Relaxed structures: AgBa on amorphous Al2O3

The learned potential PET-MAD made the oxide and the electrode by melting and quenching. DFT then relaxed the atoms toward forces of 0.1 eV/Å.

A periodic stack of oxide and electrode (Ag15Al58Ba15O87), relaxed in r2SCAN:
175
Lattice="10.5 0 0 0 10.5 0 0 0 26.8141" pbc="T T T"
Al 2.406 6.248 0.023
O 8.789 2.458 0.073
Al 1.492 2.982 0.263
O 0.752 6.7 0.332
O 9.004 5.777 0.449
O 8.852 8.333 0.45
O 6.442 6.711 0.473
Al 8.439 10.14 0.489
Al 4.658 1.268 0.581
O 3.278 2.414 0.551
O 1.021 1.28 1.054
O 0.053 3.829 1.074
Al 5.115 5.787 1.185
Al 7.516 7.714 1.432
O 3.48 6.323 1.528
O 2.641 9.282 1.512
Al 10.403 5.553 1.63
O 7.082 9.4 1.669
O 9.092 0.621 1.844
Al 9.194 2.512 1.824
O 5.577 1.204 2.096
Al 0.219 0.693 2.526
O 7.714 3.26 2.514
O 5.724 4.882 2.543
O 1.09 6.004 2.881
O 7.34 6.906 3.005
Al 6.393 10.299 2.957
Al 7.586 5.016 3.102
Al 2.764 6.297 3.129
Al 6.326 2.378 3.238
O 9.336 5.321 3.179
Al 2.507 9.347 3.182
O 10.325 2.245 3.306
O 0.768 9.874 3.533
O 2.718 7.809 4.022
O 7.026 1 4.137
O 3.295 4.931 4.102
O 5.769 9.088 4.093
Al 5.108 4.74 4.239
Al 0.049 5.917 4.344
O 3.429 10.39 4.25
O 5.062 2.933 4.358
Al 6.569 7.535 4.462
O 6.999 4.601 4.744
O 5.211 6.447 4.88
Al 0.033 2.765 4.999
Al 10.456 9.243 5.055
O 0.712 4.479 5.24
O 0.345 7.471 5.21
Al 4.875 9.881 5.517
O 8.931 9.94 5.517
Al 2.453 0.574 5.578
O 1.351 1.861 5.666
Al 2.482 4.609 5.68
Al 7.704 0.947 5.848
O 8.919 2.54 5.753
Al 2.165 7.921 5.775
O 7.498 7.52 5.943
Al 4.817 2.464 6.096
O 1.464 9.59 6.086
Al 7.65 3.75 6.153
O 3.957 8.541 6.326
O 4.061 0.874 6.372
O 2.707 6.29 6.394
Al 4.426 6.841 6.407
O 6.473 10.076 6.471
O 6.541 2.387 6.568
O 3.757 3.784 6.578
Al 7.992 9.064 6.959
Al 7.168 6.501 7.431
O 7.804 4.872 7.466
O 5.418 6.459 7.737
O 7.708 7.895 8.388
Ba 0.659 0.086 8.777
Ba 5.371 9.242 9.001
Ba 3.622 4.969 9.211
Ba 8.001 2.919 9.556
Ag 2.445 8.251 10.387
Ag 0.464 4.123 10.52
Ba 8.7 7.192 10.76
Ag 0.288 1.61 11.662
Ag 4.821 7.116 11.668
Ag 2.81 2.954 11.865
Ag 0.522 9.377 12.132
Ag 9.124 3.683 12.636
Ba 1.724 6.116 12.784
Ba 3.92 10.3 12.807
Ba 5.809 4.394 13.48
Ag 6.748 7.807 13.514
Ba 8.128 0.372 13.564
Ag 9.504 7.87 14.296
Ba 1.121 2.19 14.806
Ag 4.171 7.463 14.816
Ag 1.58 9.15 14.837
Ag 9.124 5.084 15.021
Ag 3.924 9.934 16.198
Ag 9.904 10.063 16.354
Ba 1.285 6.47 16.629
Ba 7.33 7.764 16.99
Ag 6.247 0.306 17.362
Ba 4.439 3.012 17.616
Ba 8.658 2.645 17.668
O 1.97 6.749 19.068
O 4.821 5.239 19.174
Ba 2.554 9.581 19.314
O 9.631 7.676 19.418
O 7.842 4.375 19.743
O 5.165 2.119 19.821
Al 3.449 6.095 19.861
O 6.815 7.079 19.945
Al 6.324 0.56 19.992
Al 6.417 5.358 19.963
Al 0.517 6.902 20.129
Al 8.307 8.043 20.49
O 7.211 9.455 20.515
Al 9.394 3.958 20.615
O 4.051 7.546 20.777
Al 5.711 8.391 20.89
O 0.001 5.389 20.985
O 4.857 10.074 21.04
Al 5.67 2.897 21.257
O 2.706 5.451 21.352
O 1.229 7.919 21.43
O 7.014 1.709 21.482
O 5.888 4.673 21.639
Al 1.23 5.013 22.217
O 8.902 7.686 22.156
Al 2.78 7.13 22.251
O 4.499 2.198 22.449
O 9.195 3.453 22.351
O 6.255 7.637 22.415
Al 4.31 0.289 22.512
Al 8.113 2.152 22.774
Al 5.73 5.991 22.842
O 1.359 3.39 22.917
O 2.584 0.722 22.964
Al 10.494 7.636 23.024
Al 2.805 2.487 23.195
O 1.294 6.405 23.33
O 3.175 8.678 23.341
O 4.11 6.312 23.44
Al 7.72 7.71 23.595
O 0.266 9.382 23.554
O 9.431 1.351 23.703
Al 1.926 9.829 23.842
O 5.188 0.349 24.034
Al 10.409 2.939 23.98
O 6.982 2.429 24.135
O 7.728 9.454 24.128
O 6.922 6.065 24.171
Al 5.26 2.117 24.277
Al 9.32 10.179 24.308
O 3.752 3.071 24.536
Al 4.156 7.689 24.515
O 9.392 7.383 24.593
O 9.939 4.284 24.925
O 5.661 8.233 25.085
Al 6.165 9.884 25.213
O 1.005 2.182 25.431
O 2.036 10.069 25.598
Al 6.529 5.635 25.816
Al 7.265 2.33 25.979
O 3.15 7.607 25.972
O 9.782 10.325 26.013
O 7.341 4.162 26.112
O 7.213 0.459 26.229
O 5.442 2.342 26.164
Al 3.897 3.637 26.192
Al 0.784 0.637 26.253
Al 9.738 7.141 26.29
Al 9.109 4.182 26.394
O 4.879 5.092 26.364
O 2.337 4.522 26.502
O 4.638 10.212 26.597
Al 3.182 9.254 26.728

A periodic stack of oxide and electrode (Ag15Al58Ba15O87), relaxed in r2SCAN:
175
Lattice="10.5 0 0 0 10.5 0 0 0 26.28" pbc="T T T"
O 7.139 2.529 0.173
O 2.205 9.942 0.343
O 2.353 1.94 0.437
O 6.772 7.554 0.441
Al 2.148 7.937 0.631
Al 8.26 1.257 0.764
Al 0.286 9.975 0.812
O 4.034 8.009 0.879
O 5.115 3.704 1.045
Al 6.955 4.199 1.106
O 0.152 3.159 1.298
Al 1.319 4.615 1.321
O 2.183 6.335 1.48
O 0.619 8.347 1.597
Al 2.408 0.816 1.75
O 10.368 5.385 2.103
Al 7.204 7.247 2.175
O 0.825 0.432 2.331
O 8.651 0.603 2.29
O 6.68 5.586 2.289
Al 4.136 3.37 2.479
O 7.894 3.522 2.454
Al 9.629 3.814 2.624
Al 10.499 7.057 2.631
Al 4.448 8.217 2.591
O 3.716 1.617 2.719
O 2.606 4.242 2.665
O 8.769 7.365 3.048
O 6.154 8.454 3.006
Al 2.614 5.958 3.127
Al 9.946 0.859 3.426
O 3.633 9.506 3.501
O 4.099 6.746 3.588
O 9.989 2.606 3.917
O 5.161 3.785 3.894
Al 7.023 4.449 3.872
O 1.249 6.732 3.952
Al 4.237 0.645 4.065
O 8.898 4.975 4.401
O 5.937 0.466 4.609
Al 6.334 9.217 4.661
O 6.735 6.071 4.847
Al 8.424 6.753 4.776
O 9.924 10.343 4.804
Al 5.085 6.609 5.128
O 7.435 3.06 5.221
Al 9.189 3.422 5.294
O 7.733 8.498 5.344
Al 3.299 9.177 5.394
O 3.333 0.434 5.546
O 2.661 3.111 5.489
Al 4.294 3.776 5.485
O 4.95 8.371 5.529
Al 1.073 6.973 5.722
O 9.849 7.383 5.733
Al 9.324 9.143 5.827
Al 6.481 1.726 5.896
O 4.394 5.391 6.121
O 2.037 8.358 6.193
O 4.952 2.452 6.465
Al 1.443 3.892 6.543
O 10.247 3.478 6.633
O 1.542 5.625 6.662
Al 3.128 1.747 6.978
O 7.213 0.831 7.162
O 9.367 9.496 7.536
O 2.288 3.256 7.972
Al 8.69 0.575 8.09
Ba 3.504 5.483 8.598
Ba 1.331 9.652 8.718
Ba 7.988 7.651 8.896
Ba 10.48 3.218 9.44
Ba 5.401 1.074 9.483
Ag 8.474 0.415 10.608
Ag 4.933 7.712 10.611
Ag 6.849 5.643 11.226
Ag 9.834 8.825 11.626
Ag 2.909 1.657 11.812
Ag 0.258 1.048 12.113
Ag 1.094 3.719 12.571
Ba 2.413 8.763 12.821
Ba 4.297 4.801 12.923
Ba 6.667 8.909 13.074
Ba 7.753 2.553 13.273
Ba 9.491 6.026 13.388
Ag 4.617 1.304 13.944
Ag 9.795 9.87 14.279
Ag 1.907 5.624 14.93
Ag 6.663 5.62 15.283
Ag 4.204 7.18 15.337
Ba 1.261 2.194 15.415
Ag 3.787 10.044 15.86
Ag 8.612 1.034 16.122
Ag 8.67 3.784 16.533
Ba 0.965 8.456 16.71
Ba 6.572 8.777 17.106
Ba 5.655 2.816 17.244
Al 3.318 10.269 18.37
O 1.648 9.933 18.819
O 6.924 0.183 19.064
O 4.136 1.323 19.092
O 7.966 8.175 19.214
Al 8.604 2.521 19.341
O 9.555 0.94 19.576
O 4.479 3.937 19.697
O 4.412 9.441 19.683
O 1.667 2.026 19.836
Al 8.408 9.93 19.818
Al 5.436 0.386 19.912
Al 0.672 0.219 20.041
Al 3.392 2.576 20.119
O 9.649 3.868 20.136
O 5.38 6.873 20.141
Al 7.198 7.064 20.302
Ba 0.133 6.555 20.362
Al 5.411 5.109 20.548
Al 0.712 3.255 20.611
O 7.216 5.251 20.589
O 9.988 9.229 20.625
O 1.858 4.585 20.815
Al 4.223 8.079 20.763
O 2.525 7.796 21.093
O 7.911 2.505 21.328
O 5.503 1.182 21.474
O 7.789 10.127 21.529
O 1.416 0.013 21.749
Al 8.256 4.202 21.671
O 7.87 7.563 21.841
O 3.518 2.76 21.951
Al 7.189 1.139 22.125
Al 3.055 4.473 22.095
O 4.694 5.205 22.235
Al 1.633 8.792 22.244
O 0.544 2.622 22.269
O 5.136 8.589 22.287
Al 9.117 9.116 22.302
O 9.626 4.882 22.662
O 0.096 8.077 22.89
Al 0.707 1.04 23.015
Al 4.742 1.912 22.998
Al 6.725 8.101 23.071
O 9.684 0.203 23.331
O 7.273 4.434 23.299
Al 0.469 3.986 23.365
O 2.022 4.894 23.473
Al 4.115 9.377 23.521
O 6.424 1.102 23.743
O 2.551 8.802 23.691
O 3.805 0.598 23.762
Al 5.604 5.035 23.84
O 8.036 8.925 23.932
O 6.405 6.771 24.242
O 4.977 3.315 24.312
Al 8.698 4.666 24.412
O 1.45 1.516 24.527
Al 0.107 7.626 24.63
O 10.033 3.508 24.794
O 9.314 6.422 24.838
O 5.256 9.032 24.854
Al 9.009 10.176 24.905
Al 2.54 5.563 25.069
O 4.282 5.972 25.081
Al 6.06 0.102 25.182
Al 2.909 0.843 25.386
O 1.615 7.073 25.388
Al 7.731 6.765 25.485
O 10.158 9.025 25.616
Al 5.131 7.457 25.788
Al 5.418 2.65 25.93
O 7.575 5.022 25.9
O 4.764 1.016 26.028
Al 0.672 2.52 25.966
O 1.787 4.288 25.963
O 7.59 10.47 25.986
O 9.907 0.955 26.189

A periodic stack of oxide and electrode (Ag15Al58Ba15O87), relaxed in r2SCAN:
175
Lattice="10.5 0 0 0 10.5 0 0 0 26.811" pbc="T T T"
O 8.512 8.169 0.115
O 6.426 10.412 0.314
O 0.882 0.905 0.487
O 5.917 7.28 0.578
O 8.527 1.964 0.66
Al 6.675 5.718 0.707
Al 9.609 6.958 0.832
Al 6.877 8.719 0.768
Al 2.548 1.072 1.201
Al 3.662 5.932 1.296
O 5.158 4.826 1.361
Al 10.083 1.675 1.464
Al 2.08 8.546 1.521
Al 7.371 0.81 1.71
O 8.204 6.116 1.723
O 0.622 7.48 1.762
O 3.23 2.502 1.958
O 6.156 2.001 2.15
Al 4.924 3.183 2.267
O 2.406 5.076 2.32
O 3.392 7.526 2.263
O 2.306 10.16 2.323
O 7.196 9.426 2.393
O 9.115 0.669 2.585
O 0.476 2.769 2.555
Al 1.236 6.224 2.994
Al 2.383 3.341 3.303
O 10.252 5.392 3.293
Al 8.556 5.781 3.396
O 4.244 3.796 3.812
Al 10.19 3.616 3.957
Al 7.183 8.809 4.02
Al 2.156 0.012 4.064
Al 3.73 7.702 4.06
O 8.347 4.191 4.21
Al 9.446 0.52 4.274
O 8.259 7.29 4.312
O 5.613 8.021 4.339
O 2.674 1.642 4.419
O 1.807 7.175 4.371
O 1.348 4.006 4.677
O 3.344 9.358 4.725
O 0.493 10.133 4.717
O 9.858 2.094 4.973
O 7.894 10.325 4.956
Al 4.519 4.621 5.311
O 4.058 6.35 5.279
O 5.54 1.714 5.628
Al 3.83 1.851 5.787
Al 7.717 4.194 5.894
O 6.142 5.098 5.878
Al 5.636 7.056 5.88
Al 8.637 7.048 6.076
Al 1.326 7.154 6.073
Al 6.97 0.952 6.192
O 10.153 7.895 6.346
O 3.473 3.571 6.358
Al 1.738 4.107 6.4
Al 0.353 9.558 6.44
Al 3.494 9.476 6.505
O 8.801 5.397 6.605
O 7.132 7.745 6.62
O 7.976 2.521 6.676
Al 9.801 2.086 6.778
O 1.915 8.705 6.84
O 3.311 0.63 6.967
O 1.605 5.749 7.024
O 4.758 8.357 7.052
O 10.136 0.397 7.279
O 0.617 3.114 7.314
O 6.808 10.446 7.617
Al 6.359 8.752 7.962
Ba 10.138 5.335 9.03
Ba 1.889 1.413 9.165
Ba 3.547 7.009 9.189
Ba 6.24 2.976 9.414
Ba 8.697 10.147 9.593
Ag 6.986 7.072 9.946
Ag 1.009 8.591 10.597
Ag 9.246 2.536 10.742
Ag 3.29 4.101 10.668
Ag 5.421 5.499 11.699
Ag 9.234 7.576 11.731
Ag 3.153 9.85 11.755
Ag 1.002 3.494 11.943
Ag 7.373 1.413 12.558
Ba 6.167 8.664 12.679
Ba 8.431 4.694 13.255
Ba 2.233 6.624 13.256
Ba 0.153 0.435 13.353
Ba 4.187 2.395 13.422
Ag 5.332 5.634 14.499
Ag 9.363 8.02 14.538
Ag 1.263 3.653 14.714
Ag 4.511 8.052 15.649
Ag 6.533 3.539 15.917
Ag 0.22 5.926 15.926
Ba 7.162 0.242 16.13
Ba 7.472 6.704 17.118
Ba 1.22 8.851 17.208
Ba 10.196 2.886 17.45
Ba 3.486 5.092 17.394
O 8.882 0.989 18.553
Al 8.337 9.732 19.156
O 10.14 9.144 19.684
O 2.381 9.222 19.703
Al 8.066 1.894 19.825
O 6.762 5.947 19.772
O 3.161 6.253 19.878
O 6.896 3.268 19.986
O 4.68 1.156 20.119
O 1.28 1.414 20.236
O 5.134 8.568 20.181
O 7.269 0.377 20.32
O 9.485 5.904 20.311
O 9.302 3.068 20.415
O 3.577 3.397 20.365
Al 3.398 7.953 20.375
Al 0.999 10.05 20.377
Al 7.974 4.815 20.462
Al 3.029 1.646 20.595
Al 5.319 2.815 20.572
Al 6.486 7.438 20.618
Al 9.6 7.667 20.636
O 7.985 8.339 20.676
Al 5.66 10.245 20.678
Al 2.792 4.935 21
Al 0.362 2.771 21.149
O 1.083 4.424 21.31
Al 10.165 5.515 22.078
O 0.146 7.281 22.075
O 3.089 7.763 22.124
O 0.911 9.817 22.096
O 8.171 5.152 22.246
O 3.028 1.142 22.311
O 5.44 2.701 22.335
O 6.02 7.174 22.331
O 5.403 10.256 22.399
O 3.705 5.144 22.523
O 0.429 2.144 22.787
Al 1.482 8.213 22.959
Al 4.383 6.762 23.069
Al 1.547 0.586 23.177
Al 4.623 1.258 23.208
Al 7.139 6.133 23.33
Al 4.793 3.992 23.417
O 10.429 4.908 23.768
Al 5.617 9.307 23.931
O 5.705 5.347 24.002
O 2.074 9.51 24.219
O 3.933 2.724 24.257
Al 0.289 3.162 24.283
O 1.792 6.995 24.369
O 4.443 7.977 24.421
O 8.408 6.679 24.469
O 7.18 9.038 24.502
O 4.901 0.252 24.676
O 1.404 1.348 24.843
Al 8.644 8.443 25.125
O 10.087 9.41 25.149
O 9.273 3.299 25.185
Al 9.145 5.179 25.199
Al 2.888 8.079 25.314
O 1.672 3.868 25.384
Al 2.731 2.42 25.451
Al 1.496 5.684 25.562
Al 1.012 10.205 25.727
O 6.318 2.394 25.759
Al 5.401 1.013 26.17
Al 7.845 2.988 26.205
O 10.351 5.936 26.347
O 7.67 4.793 26.35
O 3.603 1.347 26.604
O 2.87 6.387 26.554
O 2.193 9.072 26.665

A periodic stack of oxide and electrode (Ag15Al58Ba15O87), relaxed in r2SCAN:
175
Lattice="10.5 0 0 0 10.5 0 0 0 26.1171" pbc="T T T"
O 5.162 3.433 0.182
O 7.959 0.381 0.363
O 5.602 6.817 0.542
Al 7.383 7.204 0.527
Al 4.727 5.258 0.575
O 7.964 2.856 0.72
O 4.307 0.852 0.931
O 2.976 5.252 1.046
O 3.47 8.622 0.962
Al 1.833 7.768 1.201
Al 2.693 10.323 1.185
Al 0.483 2.245 1.324
O 0.361 6.499 1.329
Al 6.444 3.336 1.379
O 6.942 8.607 1.621
Al 5.068 8.204 1.711
O 1.928 1.336 1.828
Al 7.976 1.215 1.919
O 1.14 3.661 2.058
O 5.819 4.762 2.128
O 1.333 9.328 2.068
O 9.673 1.625 2.317
O 6.38 1.929 2.43
O 7.966 6.435 2.393
Al 1.815 5.237 2.537
Al 4.973 0.903 2.562
Al 9.704 6.515 2.73
O 2.313 6.979 2.835
O 4.957 9.665 2.874
Al 2.387 2.613 3.109
Al 7.906 8.91 3.116
Al 6.464 5.97 3.221
O 4.981 7.054 3.25
O 9.573 8.244 3.23
O 7.771 0.16 3.437
O 3.878 1.729 3.651
O 2.989 4.272 3.67
Al 0.517 9.179 3.659
O 0.273 5.614 3.823
Al 10.061 1.577 3.989
Al 3.375 7.107 4.199
O 1.176 2.146 4.332
O 6.977 8.291 4.527
Al 5.429 9.169 4.511
O 10.212 10.448 4.623
O 7.058 5.57 4.845
O 8.745 2.319 4.88
Al 7.19 1.157 5.108
O 1.381 8.587 5.109
O 5.549 0.258 5.201
O 4.003 8.439 5.235
Al 4.339 1.615 5.411
Al 3.641 4.511 5.368
O 6.031 2.576 5.483
Al 0.811 5.497 5.513
O 2.631 5.993 5.48
Al 7.313 7.101 5.922
Al 6.61 4.206 5.956
Al 2.744 9.405 6.014
O 2.814 0.633 6.062
Al 1.601 2.234 6.069
O 3.24 2.97 6.067
O 0.508 3.883 6.179
Al 9.653 0.09 6.335
Al 9.429 3.03 6.386
O 5.033 4.924 6.371
O 7.961 0.366 6.481
O 0.041 1.574 6.822
O 0.184 6.497 6.78
Al 0.698 8.116 6.825
O 8.048 3.922 6.984
O 10.091 9.309 7.388
O 2.256 8.631 7.503
Ba 3.953 6.748 8.285
Ba 7.616 9.388 8.758
Ba 9.577 5.269 9.056
Ba 1.495 0.168 9.208
Ba 5.534 2.936 9.172
Ag 2.201 3.554 9.903
Ag 8.627 1.875 10.35
Ag 6.484 5.965 10.324
Ag 4.614 10.396 10.455
Ag 0.68 7.753 10.966
Ag 8.356 7.734 11.62
Ag 9.801 10.135 11.611
Ag 5.418 8.06 11.678
Ag 3.467 1.982 11.991
Ba 3.075 5.49 12.378
Ba 0.098 2.774 12.792
Ba 6.758 0.35 13.024
Ag 10.21 6.188 13.057
Ba 6.946 5.334 13.473
Ba 2.513 9.344 13.45
Ag 9.907 10.455 14.345
Ag 8.598 7.987 14.838
Ag 5.732 8.486 15.21
Ag 4.025 6.257 15.438
Ba 3.934 2.701 15.919
Ba 0.376 5.815 16.326
Ag 0.205 9.006 16.495
Ba 8.027 0.358 17.403
Ba 6.693 6.521 17.877
Ba 3.697 9.145 18.048
O 9.246 6.24 18.546
Al 9.667 8.014 18.657
O 10.059 0.833 19.097
O 8.155 8.635 19.381
O 2.467 0.319 19.533
O 7.643 2.131 19.458
Al 3.517 1.963 19.594
Al 0.784 10.271 19.65
O 0.62 8.462 19.706
O 4.887 3.395 19.896
Al 9.265 2.023 20.044
Al 9.193 5.264 20.001
O 5.522 8.004 19.956
O 10.02 3.634 20.075
O 7.387 4.786 20.191
Al 6.567 3.193 20.288
O 2.472 3.449 20.325
O 0.555 5.937 20.507
O 3.076 6.148 20.727
Al 6.975 8.776 20.678
Al 1.03 4.234 20.819
Al 1.681 7.392 20.766
O 3.102 8.573 20.848
Al 3.901 4.536 20.858
Al 4.418 7.314 21.212
O 0.988 0.005 21.428
O 3.825 1.23 21.421
O 5.333 5.66 21.438
Al 2.794 10.257 21.396
O 8.866 5.968 21.61
O 6.825 10.243 21.554
Al 7.099 5.894 21.741
O 9.143 1.444 21.764
O 6.391 2.473 22.005
O 7.033 7.688 22.13
Al 7.479 1.094 22.335
Al 10.409 6.205 22.402
O 0.672 4.554 22.528
O 1.021 7.597 22.502
Al 0.021 0.744 22.623
Al 4.671 2.274 22.557
O 4.063 3.931 22.607
O 4.644 7.265 23.14
O 2.838 9.636 23.177
Al 4.849 5.423 23.362
O 0.817 2.108 23.45
O 6.742 5.41 23.567
Al 6.178 8.036 23.67
Al 1.36 8.727 23.878
Al 0.176 3.695 23.954
O 9.668 6.221 23.997
O 0.32 10.204 24.038
O 7.821 0.887 24.095
O 4.477 1.479 24.165
O 8.929 3.531 24.348
O 5.563 9.595 24.438
Al 3.94 10.263 24.357
Al 8.259 5.208 24.471
Al 1.244 1.161 24.902
O 4.005 5.228 24.929
O 7.442 8.214 25.031
Al 7.221 10.006 25.16
O 0.828 4.777 25.251
Al 8.577 1.983 25.408
O 1.192 7.745 25.441
O 2.507 0.053 25.504
O 2.481 2.726 25.53
Al 2.508 4.509 25.607
Al 10.43 6.352 25.644
Al 4.114 2.123 25.799
O 10.378 1.816 25.855
O 8.522 5.953 26.065

A periodic stack of oxide and electrode (Ag15Al58Ba15O87), relaxed in r2SCAN:
175
Lattice="10.5 0 0 0 10.5 0 0 0 26.1748" pbc="T T T"
O 9.998 0.021 0.059
O 7.625 8.723 0.073
Al 9.891 3.642 0.355
O 7.026 6.033 0.603
O 1.908 6.289 0.615
Al 0.269 6.705 0.734
O 1.121 3.465 1.023
O 4.424 1.821 1.1
O 9.012 2.26 1.182
O 3.021 9.764 1.184
O 4.048 4.893 1.264
O 9.866 5.26 1.342
O 6.561 0.409 1.378
Al 7.195 2.055 1.407
O 6.356 3.658 1.428
Al 9.912 0.762 1.68
Al 4.761 0.124 1.757
Al 7.295 9.322 1.776
O 0.373 8.164 1.864
Al 2.784 5.871 2.03
Al 4.632 3.356 2.1
O 5.523 8.937 2.119
Al 2.012 8.813 2.342
Al 7.147 6.181 2.36
O 0.883 1.269 2.456
O 8.9 10.01 2.532
O 7.923 7.761 2.612
O 3.131 7.481 2.742
Al 1.553 3.177 2.765
Al 9.688 4.955 3.1
O 7.302 2.066 3.221
Al 9.555 8.288 3.174
O 7.941 4.868 3.258
O 5.648 6.379 3.314
Al 4.759 7.892 3.256
O 4.153 0.453 3.439
O 2.157 4.957 3.415
Al 2.357 1 3.556
O 9.995 6.522 3.746
O 10.484 3.531 3.786
O 5.247 3.71 3.781
O 1.743 9.745 3.817
Al 7.123 3.597 4.229
Al 7.942 1.128 4.552
Al 5.18 5.252 4.614
O 4.799 8.626 4.849
O 10.011 8.641 4.938
Al 4.94 10.41 4.944
O 9.578 0.69 5.078
O 1.454 1.454 5.104
O 6.662 0.164 5.194
Al 2.322 5.181 5.244
Al 0.608 10.158 5.228
Al 10.094 2.462 5.261
O 8.266 2.758 5.343
O 3.874 6.132 5.396
Al 10.147 6.895 5.453
O 6.509 4.769 5.641
O 1.046 6.062 6.025
O 2.837 3.745 6.097
O 4.033 0.482 6.283
Al 4.477 7.604 6.276
O 8.771 6.533 6.492
Al 1.925 2.34 6.673
O 0.208 2.882 6.856
Ba 7.876 9.012 6.872
O 1.196 9.931 6.871
Al 7.197 5.753 7.044
O 6.027 7.148 6.966
Ba 5.042 2.761 7.437
Al 2.912 10.138 7.415
O 3.598 8.471 7.469
Ba 0.014 5.103 8.37
Ba 0.032 0.791 8.982
Ag 7.226 4.669 9.463
Ag 3.145 1.235 9.589
Ba 4.769 7.557 9.635
Ag 8.049 9.091 10.288
Ag 4.054 3.782 10.761
Ag 0.3 8.339 10.83
Ag 1.396 3.016 11.061
Ag 8.58 6.556 11.235
Ag 9.165 3.74 11.278
Ba 6.504 1.374 11.504
Ag 6.283 8.436 12.459
Ba 1.566 5.747 12.921
Ba 6.159 5.221 13.346
Ba 2.78 0.659 13.35
Ag 10.327 2.547 13.59
Ba 9.273 9.273 13.646
Ag 4.114 8.025 14.259
Ag 6.111 10.109 14.653
Ag 5.534 2.277 14.82
Ag 3.387 3.938 15.067
Ag 2.906 6.49 16.24
Ba 8.241 1.622 16.452
Ba 0.713 4.055 17.084
Ba 5.397 8.281 17.352
Ba 5.194 3.86 18.08
Ba 1.115 9.502 18.216
Al 2.714 6.113 18.774
Al 8.551 5.636 18.961
O 2.815 4.308 19.078
O 8.466 2.188 19.239
O 6.809 5.83 19.318
O 3.791 9.208 19.619
O 6.735 10.308 19.708
O 0.374 3.54 19.896
O 4.08 6.553 19.87
O 1.572 7.215 19.94
O 9.555 8.662 19.859
O 0.592 0.87 20.171
Al 7.208 1.498 20.208
Al 9.846 2.108 20.408
Al 2.054 3.517 20.417
Al 5.712 6.481 20.498
Al 8.185 9.492 20.514
Al 5.196 9.735 20.49
O 5.78 2.39 20.573
O 9.555 5.906 20.56
Al 10.459 7.429 20.742
Al 2.996 8.009 20.757
O 5.978 8.184 20.906
O 2.817 2.084 21.24
O 8.506 0.676 21.302
Al 1.718 0.633 21.47
Al 10.38 4.614 21.524
O 1.993 9.347 21.584
O 1.704 4.708 21.74
O 4.709 0.244 21.85
Al 4.553 2.216 21.852
O 9.762 3.021 21.99
O 6.22 6.069 22.173
O 8.006 8.875 22.152
O 4.4 4.132 22.265
O 3.361 7.133 22.283
Al 3.097 5.366 22.576
O 0.1 7.648 22.558
Al 6.649 7.801 22.653
Al 8.504 10.442 22.995
O 0.959 0.522 23.081
O 7.356 3.451 23.131
Al 5.975 4.551 23.065
Al 1.035 9.141 23.142
O 9.768 5.175 23.215
O 5.253 8.591 23.517
Al 5.194 10.398 23.546
O 5.168 1.972 23.573
O 6.919 0.181 23.714
Al 9.184 3.489 23.688
Al 9.464 6.803 23.775
O 8.902 1.557 23.98
Al 7.046 1.931 24.025
O 9.759 9.59 23.993
O 7.666 7.158 24.086
Al 3.762 7.578 24.069
O 3.101 5.822 24.269
O 2.373 8.833 24.431
Al 0.069 1.016 24.649
O 5.682 4.749 24.824
O 0.247 2.934 24.916
O 4.359 0.228 25.119
O 3.455 3.349 25.337
Al 4.72 2.033 25.448
O 8.57 4.108 25.407
O 10.002 7.383 25.444
O 1.758 1.03 25.502
O 4.828 7.098 25.526
Al 4.079 5.223 25.615
Al 6.627 7.314 25.603
Al 9.261 9.037 25.619
Al 2.785 10.123 25.64
O 6.554 2.312 25.666
Al 1.864 2.775 25.763
Al 6.921 4.324 26.041
